Relaxed crystal structures

Al2TeSe2 (I41md), relaxed in r2SCAN+rVV10:
{"group": "I4_1md", "cell": {"a": 7.273, "c": 10.65}, "sites": [["Al", "8b", 0, 0.279, 0.849], ["Te", "4a", 0, 0, -0.0024], ["Se", "8b", 0, 0.2499, 0.6239]]}

Al2TeS2 (Cc), relaxed in r2SCAN+rVV10:
{"group": "Cc", "cell": {"a": 11.642, "b": 6.952, "c": 7.061, "beta": 120.57}, "sites": [["Al", "4a", 0.042, 0.4274, 0.125], ["Al", "4a", 0.38, 0.4252, 0.1514], ["S", "4a", -0.0032, 0.1024, 0.029], ["Te", "4a", 0.323, 0.1066, -0.048], ["S", "4a", 0.671, 0.0655, 0.0026]]}

Al4Te3S3 (Cm), relaxed in r2SCAN+rVV10:
{"group": "Cm", "cell": {"a": 13.129, "b": 7.248, "c": 7.217, "beta": 126.75}, "sites": [["Al", "2a", 0.603, 0, 0.821], ["Al", "2a", 0.6016, 0, 0.3894], ["Al", "4b", 0.8455, 0.2765, 0.8513], ["Te", "2a", 0.3546, 0, 0.5731], ["Te", "2a", 0.9973, 0, 1.0202], ["Te", "2a", 0.7499, 0, 0.2651], ["S", "4b", 0.6312, 0.234, 0.6368], ["S", "2a", 0.3863, 0, 0.1166]]}

Ac2TeS2 (P-3m1), relaxed in r2SCAN+rVV10:
{"group": "P-3m1", "cell": {"a": 4.883, "c": 8.031}, "sites": [["Ac", "2d", "1/3", "2/3", 0.2649], ["S", "2d", "1/3", "2/3", 0.6365], ["Te", "1a", 0, 0, 0]]}

La2TeS2 (Immm), relaxed in r2SCAN+rVV10:
{"group": "Immm", "cell": {"a": 4.494, "b": 5.507, "c": 14.44}, "sites": [["La", "4i", 0, 0, 0.1619], ["Te", "2b", 0, 0.5, 0.5], ["S", "4j", 0.5, 0, 0.2858]]}

Al2TeS2 (Cmc21), relaxed in r2SCAN+rVV10:
{"group": "Cmc2_1", "cell": {"a": 12.474, "b": 6.615, "c": 6.131}, "sites": [["Al", "8b", 0.1665, 0.1549, 0.3], ["S", "8b", 0.1877, 0.1667, 0.6706], ["Te", "4a", 0, 0.3089, 0.1319]]}

Al2TeSe2 (Cmc21), relaxed in r2SCAN+rVV10:
{"group": "Cmc2_1", "cell": {"a": 12.315, "b": 6.881, "c": 6.452}, "sites": [["Al", "8b", 0.1658, 0.1599, 0.3], ["Se", "8b", 0.1716, 0.1738, 0.6782], ["Te", "4a", 0, 0.3287, 0.1506]]}
